Sr2AlInBi4 (Pmma)

Sr2AlInBi4 was built from SrInBi2 (P4/mmm; itself a constructed crystal) by making a 2 + 2 superlattice of In and Al (110) planes.

How was it computed?
Structure relaxed by r2SCAN in our DFT code. Relaxed separately: PBEsol (our DFT code) and the machine-learned potential PET-MAD-S 1.6.

Computing times, on virtual CPUs of a shared AMD EPYC server
Method | k-points | One run
r2SCAN (our DFT code) | 6×4×2 | 85 s on 2 CPUs
r2SCAN (VASP) | 6×4×2 | not given
PBEsol (our DFT code) | 6×4×2 | 1.7 min on 1 CPU
mTASK (VASP) | 6×4×2 | not given
r2SCAN+D4 (our DFT code) | 6×4×2 | 47 s on 2 CPUs
HSE06 (our DFT code) | 6×4×2 | 1.7 min on 6 CPUs
HISS+SOC (our DFT code) | 6×4×2 | 11 min on 16 CPUs
PET-MAD-S 1.6 | n/a | under 1 s on 1 CPU
One run is the wall time to compute the 16-atom cell from scratch, at fixed geometry with those k-points, plus any analysis of its bands, orbitals and charges, which differs between methods.

A machine-learned potential finds that this structure, once disturbed, distorts and gains at least 6 meV per atom. The density of states is a broadened average over interpolated bands, and can be 20% or more from the value at the Fermi level itself. A review of the runs doubts the density of states, as the k-mesh, or the interpolation on it, may be too coarse.

Where are the atoms?
data_Sr2AlInBi4
_symmetry_space_group_name_H-M 'Pmma'
_symmetry_Int_Tables_number 51
_cell_length_a 7.06
_cell_length_b 4.819
_cell_length_c 14.375
_cell_angle_alpha 90
_cell_angle_beta 90
_cell_angle_gamma 90
loop_
_atom_site_label
_atom_site_fract_x
_atom_site_fract_y
_atom_site_fract_z
Sr1 0.25 0 0.379
Sr2 0.75 0 0.128
Al1 0.25 0 0.6221
In1 0.25 0 0.1284
Bi1 0 0.5 0.5
Bi2 0 0.5 0
Bi3 0.013 0.5 0.7372

What does the calculation predict?
Property | Method and value
Formation energy (eV/atom) | r2SCAN gives −0.398, PBEsol gives −0.407, PET-MAD-S 1.6 gives −0.424
Volume per atom (Å³) | r2SCAN gives 30.57, PBEsol gives 29.20, PET-MAD-S 1.6 gives 30.51
Bulk modulus (GPa) | PBEsol gives 43, PET-MAD-S 1.6 gives 35
Density of states within 0.4 eV of E_F (states/eV per atom) | r2SCAN gives 0.43, PBEsol gives 0.46
Shear modulus (GPa) | PBEsol gives 17, PET-MAD-S 1.6 gives 12

It has no band gap in r2SCAN. It has none in HSE06 or HISS+SOC either.

What is known of its stability?
At 0 K, PET-MAD-S 1.6 finds a vibration that is very soft or unstable.